Relaxed surfaces of Zr3Rh4Ga8 (Fm-3m)

Miller indices refer to the conventional cell with roughly a = 12.4 Å. A slab's termination, or an adsorbate's site, needn't be the most stable one. Unless it was free, the lattice is the bulk crystal's, which may come from another functional.

A (111) slab (32 Ga, 16 Rh and 12 Zr atoms), relaxed in r2SCAN with the first 24 atoms held:
60
Lattice="8.7611 0 0 -4.3806 7.5874 0 0 0 28.1616" pbc="T T F"
Ga 0 0 11.07
Rh 0 2.529 11.969
Rh 4.381 2.529 11.969
Rh -2.19 6.323 11.969
Rh 2.19 6.323 11.969
Ga 0 5.058 12.868
Ga 1.646 0.95 13.086
Ga 7.115 0.95 13.086
Ga 4.381 5.687 13.086
Zr 4.381 0.353 13.508
Zr 2.496 3.617 13.508
Zr 6.265 3.617 13.508
Ga 0 2.534 14.653
Ga -2.186 6.321 14.653
Ga 2.186 6.321 14.653
Ga 4.381 2.529 15.318
Rh 2.19 1.265 15.546
Rh 6.571 1.265 15.546
Rh 0 5.058 15.546
Rh 4.381 5.058 15.546
Ga 0 0 15.773
Ga -2.186 3.796 16.439
Ga 2.186 3.796 16.439
Ga 0 7.583 16.439
Ga 2.038 1.177 7.541
Ga 6.723 1.177 7.541
Ga 4.381 5.234 7.541
Ga 0 5.058 7.936
Ga 4.381 2.529 8.225
Rh 4.381 0.029 8.487
Rh 2.215 3.779 8.487
Rh 6.546 3.779 8.487
Rh 0 0 8.586
Ga 0 2.551 9.141
Ga -2.171 6.312 9.141
Ga 2.171 6.312 9.141
Zr 2.532 1.462 10.401
Zr 6.23 1.462 10.401
Zr 4.381 4.664 10.401
Ga -1.63 4.117 10.863
Ga 1.63 4.117 10.863
Ga 0 6.94 10.863
Zr 0 2.253 17.612
Zr -2.429 6.461 17.612
Zr 2.429 6.461 17.612
Ga 2.744 1.584 17.969
Ga 6.017 1.584 17.969
Ga 4.381 4.419 17.969
Ga 0 5.058 18.35
Rh 0 0 18.999
Rh -2.177 3.802 19.121
Rh 2.177 3.802 19.121
Rh 0 7.572 19.121
Ga 4.381 2.529 20.014
Zr 1.85 1.068 20.458
Zr 6.911 1.068 20.458
Ga 0 3.269 20.459
Zr 4.381 5.451 20.458
Ga -1.549 5.953 20.459
Ga 1.549 5.953 20.459

A (111) slab (32 Ga, 16 Rh and 12 Zr atoms), relaxed in r2SCAN with the first 30 atoms held:
60
Lattice="8.7611 0 0 -4.3806 7.5874 0 0 0 28.1616" pbc="T T F"
Ga 2.038 1.177 6.291
Ga 6.723 1.177 6.291
Ga 4.381 5.234 6.291
Ga 0 5.058 6.686
Ga 4.381 2.529 6.975
Rh 4.381 0.029 7.237
Rh 2.215 3.779 7.237
Rh 6.546 3.779 7.237
Rh 0 0 7.336
Ga 0 2.551 7.891
Ga -2.171 6.312 7.891
Ga 2.171 6.312 7.891
Zr 2.532 1.462 9.151
Zr 6.23 1.462 9.151
Zr 4.381 4.664 9.151
Ga -1.63 4.117 9.613
Ga 1.63 4.117 9.613
Ga 0 6.94 9.613
Ga 0 0 9.82
Rh 0 2.529 10.719
Rh 4.381 2.529 10.719
Rh -2.19 6.323 10.719
Rh 2.19 6.323 10.719
Ga 0 5.058 11.618
Ga 1.646 0.95 11.836
Ga 7.115 0.95 11.836
Ga 4.381 5.687 11.836
Zr 4.381 0.353 12.258
Zr 2.496 3.617 12.258
Zr 6.265 3.617 12.258
Ga 0 2.498 13.443
Ga -2.217 6.338 13.443
Ga 2.217 6.338 13.443
Ga 4.381 2.529 14.011
Rh 2.187 1.262 14.301
Rh 6.575 1.262 14.301
Rh 0 5.058 14.265
Rh 4.381 5.063 14.301
Ga 0 0 14.809
Ga -2.178 3.801 15.179
Ga 2.178 3.801 15.179
Ga 0 7.573 15.179
Zr 0 2.32 16.426
Zr -2.372 6.428 16.426
Zr 2.372 6.428 16.426
Ga 2.733 1.578 16.723
Ga 6.028 1.578 16.723
Ga 4.381 4.432 16.723
Ga 0 5.058 17.185
Rh 0 0 17.734
Rh -2.187 3.795 17.895
Rh 2.187 3.795 17.895
Rh 0 7.584 17.895
Ga 4.381 2.529 18.771
Zr 1.837 1.061 19.217
Zr 6.924 1.061 19.217
Zr 4.381 5.466 19.217
Ga 0 3.307 19.29
Ga -1.516 5.934 19.29
Ga 1.516 5.934 19.29

A (111) slab (32 Ga, 16 Rh and 12 Zr atoms), relaxed in r2SCAN with the first 30 atoms held:
60
Lattice="8.7611 0 0 -4.3806 7.5874 0 0 0 28.1616" pbc="T T F"
Zr 1.85 1.068 6.454
Zr 6.911 1.068 6.454
Ga 0 3.269 6.453
Zr 4.381 5.451 6.454
Ga -1.549 5.953 6.453
Ga 1.549 5.953 6.453
Ga 4.381 2.529 6.898
Rh -2.177 3.802 7.791
Rh 2.177 3.802 7.791
Rh 0 7.572 7.791
Rh 0 0 7.912
Ga 0 5.058 8.562
Ga 2.744 1.584 8.943
Ga 6.017 1.584 8.943
Ga 4.381 4.419 8.943
Zr 0 2.253 9.3
Zr -2.429 6.461 9.3
Zr 2.429 6.461 9.3
Ga -2.186 3.796 10.473
Ga 2.186 3.796 10.473
Ga 0 7.583 10.473
Ga 0 0 11.138
Rh 2.19 1.265 11.366
Rh 6.571 1.265 11.366
Rh 0 5.058 11.366
Rh 4.381 5.058 11.366
Ga 4.381 2.529 11.593
Ga 0 2.534 12.258
Ga -2.186 6.321 12.258
Ga 2.186 6.321 12.258
Zr 4.381 0.354 13.416
Zr 2.497 3.617 13.416
Zr 6.264 3.617 13.416
Ga 1.691 0.976 13.872
Ga 7.07 0.976 13.872
Ga 4.381 5.634 13.872
Ga 0 5.058 14.01
Rh 0 2.56 14.886
Rh -2.164 6.307 14.886
Rh 2.164 6.307 14.886
Rh 4.381 2.529 14.98
Ga 0 0 15.786
Ga -1.624 4.121 16.05
Ga 1.624 4.121 16.05
Ga 0 6.933 16.05
Zr 2.538 1.465 16.548
Zr 6.223 1.465 16.548
Zr 4.381 4.657 16.548
Ga 0 2.557 17.78
Ga -2.166 6.309 17.78
Ga 2.166 6.309 17.78
Rh 0 0 18.279
Rh 4.381 0.029 18.428
Rh 2.216 3.779 18.428
Rh 6.545 3.779 18.428
Ga 4.381 2.529 18.722
Ga 0 5.058 18.987
Ga 2.031 1.173 19.39
Ga 6.73 1.173 19.39
Ga 4.381 5.242 19.39

A (111) slab with H added as an adsorbate (32 Ga, 1 H, 16 Rh and 12 Zr atoms), relaxed in r2SCAN with the first 30 atoms held:
61
Lattice="8.7611 0 0 -4.3806 7.5874 0 0 0 28.1616" pbc="T T F"
Ga 2.038 1.177 6.291
Ga 6.723 1.177 6.291
Ga 4.381 5.234 6.291
Ga 0 5.058 6.686
Ga 4.381 2.529 6.975
Rh 4.381 0.029 7.237
Rh 2.215 3.779 7.237
Rh 6.546 3.779 7.237
Rh 0 0 7.336
Ga 0 2.551 7.891
Ga -2.171 6.312 7.891
Ga 2.171 6.312 7.891
Zr 2.532 1.462 9.151
Zr 6.23 1.462 9.151
Zr 4.381 4.664 9.151
Ga -1.63 4.117 9.613
Ga 1.63 4.117 9.613
Ga 0 6.94 9.613
Ga 0 0 9.82
Rh 0 2.529 10.719
Rh 4.381 2.529 10.719
Rh -2.19 6.323 10.719
Rh 2.19 6.323 10.719
Ga 0 5.058 11.618
Ga 1.646 0.95 11.836
Ga 7.115 0.95 11.836
Ga 4.381 5.687 11.836
Zr 4.381 0.353 12.258
Zr 2.496 3.617 12.258
Zr 6.265 3.617 12.258
Ga 0 2.505 13.432
Ga -2.211 6.335 13.432
Ga 2.212 6.335 13.432
Ga 4.381 2.529 13.982
Rh 2.202 1.27 14.295
Rh 6.56 1.271 14.295
Rh 4.381 5.045 14.295
Rh 0 5.058 14.296
Ga 0 0 14.8
Ga 4.381 0.047 15.197
Ga 2.232 3.769 15.198
Ga 6.53 3.77 15.197
Zr 0.001 2.404 16.369
Zr -2.299 6.385 16.369
Zr 2.299 6.385 16.369
Ga 2.652 1.531 16.791
Ga 6.111 1.53 16.791
Ga 4.381 4.526 16.791
Ga 0.001 5.058 17.173
Rh 0 0 17.53
Rh 4.381 0.024 17.902
Rh 2.212 3.781 17.905
Rh 6.551 3.781 17.902
Ga 4.381 2.529 18.768
Zr 1.663 0.959 19.283
Zr 7.099 0.959 19.284
Ga 0 3.359 19.268
Zr 4.381 5.668 19.283
Ga -1.471 5.907 19.268
Ga 1.472 5.908 19.268
H -4.379 7.587 20.366

A (111) slab with H added as an adsorbate (32 Ga, 1 H, 16 Rh and 12 Zr atoms), relaxed in r2SCAN with the first 30 atoms held:
61
Lattice="8.7611 0 0 -4.3806 7.5874 0 0 0 28.1616" pbc="T T F"
Zr 1.85 1.068 6.454
Zr 6.911 1.068 6.454
Ga 0 3.269 6.453
Zr 4.381 5.451 6.454
Ga -1.549 5.953 6.453
Ga 1.549 5.953 6.453
Ga 4.381 2.529 6.898
Rh -2.177 3.802 7.791
Rh 2.177 3.802 7.791
Rh 0 7.572 7.791
Rh 0 0 7.912
Ga 0 5.058 8.562
Ga 2.744 1.584 8.943
Ga 6.017 1.584 8.943
Ga 4.381 4.419 8.943
Zr 0 2.253 9.3
Zr -2.429 6.461 9.3
Zr 2.429 6.461 9.3
Ga -2.186 3.796 10.473
Ga 2.186 3.796 10.473
Ga 0 7.583 10.473
Ga 0 0 11.138
Rh 2.19 1.265 11.366
Rh 6.571 1.265 11.366
Rh 0 5.058 11.366
Rh 4.381 5.058 11.366
Ga 4.381 2.529 11.593
Ga 0 2.534 12.258
Ga -2.186 6.321 12.258
Ga 2.186 6.321 12.258
Zr 4.384 0.309 13.369
Zr 2.524 3.639 13.436
Zr 6.197 3.595 13.504
Ga 7.061 0.952 13.85
Ga 4.379 5.718 13.834
Ga 1.757 1.017 13.938
Ga -0.008 5.077 14.012
Rh -0.04 2.577 14.813
Rh -2.161 6.289 14.898
Rh 2.158 6.295 14.91
Rh 4.312 2.387 15.038
Ga 0.015 0.021 15.776
Ga 1.529 4.112 16.051
Ga -1.524 4.152 16.103
Ga -0.009 7.166 16.08
Zr 6.379 1.549 16.537
Zr 4.363 4.621 16.451
Zr 2.389 1.481 16.719
Ga -2.159 6.196 17.642
Ga 2.15 6.394 17.626
Ga 0.124 2.532 18.309
Rh 4.383 7.552 18.297
Rh 2.283 3.977 18.375
Rh 6.571 3.633 18.461
Ga 4.329 2.529 18.576
Rh -0.068 7.565 18.632
Ga 0.011 5.073 18.984
Ga 4.369 5.209 19.294
Ga 6.691 1.135 19.368
Ga 2.078 0.541 19.555
H 5.259 0.157 20.039

A (111) slab with OH added as an adsorbate (32 Ga, 1 H, 1 O, 16 Rh and 12 Zr atoms), relaxed in r2SCAN with the first 30 atoms held:
62
Lattice="8.7611 0 0 -4.3806 7.5874 0 0 0 28.1616" pbc="T T F"
Ga 2.038 1.177 6.291
Ga 6.723 1.177 6.291
Ga 4.381 5.234 6.291
Ga 0 5.058 6.686
Ga 4.381 2.529 6.975
Rh 4.381 0.029 7.237
Rh 2.215 3.779 7.237
Rh 6.546 3.779 7.237
Rh 0 0 7.336
Ga 0 2.551 7.891
Ga -2.171 6.312 7.891
Ga 2.171 6.312 7.891
Zr 2.532 1.462 9.151
Zr 6.23 1.462 9.151
Zr 4.381 4.664 9.151
Ga -1.63 4.117 9.613
Ga 1.63 4.117 9.613
Ga 0 6.94 9.613
Ga 0 0 9.82
Rh 0 2.529 10.719
Rh 4.381 2.529 10.719
Rh -2.19 6.323 10.719
Rh 2.19 6.323 10.719
Ga 0 5.058 11.618
Ga 1.646 0.95 11.836
Ga 7.115 0.95 11.836
Ga 4.381 5.687 11.836
Zr 4.381 0.353 12.258
Zr 2.496 3.617 12.258
Zr 6.265 3.617 12.258
Ga 0 2.507 13.432
Ga -2.208 6.332 13.428
Ga 2.208 6.332 13.428
Ga 4.381 2.53 13.977
Rh 2.205 1.27 14.296
Rh 6.557 1.27 14.296
Rh 4.381 5.045 14.296
Rh 0 5.053 14.321
Ga 0 0.001 14.788
Ga 4.381 0.052 15.198
Ga 2.235 3.767 15.199
Ga 6.526 3.767 15.199
Zr 0 2.386 16.365
Zr -2.31 6.393 16.358
Zr 2.31 6.393 16.358
Ga 2.655 1.532 16.799
Ga 6.106 1.532 16.799
Ga 4.381 4.526 16.799
Ga 0 5.056 17.141
Rh 4.381 7.58 17.538
Rh 4.381 0.023 17.891
Rh 2.211 3.781 17.889
Rh 6.55 3.781 17.889
Ga 4.381 2.527 18.775
Ga 0 3.361 19.234
Ga -1.468 5.903 19.229
Ga 1.468 5.903 19.229
Zr 1.661 0.957 19.292
Zr 7.1 0.957 19.292
Zr 4.381 5.661 19.296
O 4.381 7.579 20.611
H 4.381 7.581 21.574

A (111) slab with OH added as an adsorbate (32 Ga, 1 H, 1 O, 16 Rh and 12 Zr atoms), relaxed in r2SCAN with the first 30 atoms held:
62
Lattice="8.7611 0 0 -4.3806 7.5874 0 0 0 28.1616" pbc="T T F"
Ga 2.038 1.177 6.291
Ga 6.723 1.177 6.291
Ga 4.381 5.234 6.291
Ga 0 5.058 6.686
Ga 4.381 2.529 6.975
Rh 4.381 0.029 7.237
Rh 2.215 3.779 7.237
Rh 6.546 3.779 7.237
Rh 0 0 7.336
Ga 0 2.551 7.891
Ga -2.171 6.312 7.891
Ga 2.171 6.312 7.891
Zr 2.532 1.462 9.151
Zr 6.23 1.462 9.151
Zr 4.381 4.664 9.151
Ga -1.63 4.117 9.613
Ga 1.63 4.117 9.613
Ga 0 6.94 9.613
Ga 0 0 9.82
Rh 0 2.529 10.719
Rh 4.381 2.529 10.719
Rh -2.19 6.323 10.719
Rh 2.19 6.323 10.719
Ga 0 5.058 11.618
Ga 1.646 0.95 11.836
Ga 7.115 0.95 11.836
Ga 4.381 5.687 11.836
Zr 4.381 0.353 12.258
Zr 2.496 3.617 12.258
Zr 6.265 3.617 12.258
Ga 0.008 2.531 13.419
Ga -2.186 6.331 13.42
Ga 2.19 6.323 13.487
Ga 4.365 2.52 14.029
Rh 0 5.059 14.17
Rh 6.557 1.3 14.258
Rh 4.405 5.029 14.258
Rh 2.194 1.27 14.355
Ga 4.368 7.58 14.507
Ga 2.135 3.836 15.243
Ga -2.094 3.85 15.172
Ga 0.008 7.519 15.242
Zr -0.048 2.038 16.356
Zr -2.64 6.529 16.358
Zr 2.692 6.612 16.487
Ga 5.989 1.656 16.664
Ga 4.427 4.36 16.665
Ga 2.73 1.575 16.894
Ga 0.082 5.105 16.953
Rh 4.451 0.004 17.869
Rh 2.23 3.848 17.872
Rh -2.003 3.903 17.855
Rh 0.712 0.416 18.478
Ga 4.66 2.692 18.716
Ga 0.17 3.093 19.048
Ga -1.617 6.19 19.048
Zr 6.997 0.944 19.061
Zr 4.318 5.59 19.064
Ga 1.568 5.962 19.169
Zr 2.562 1.474 19.925
O 2.568 1.468 21.863
H 2.139 1.208 22.677
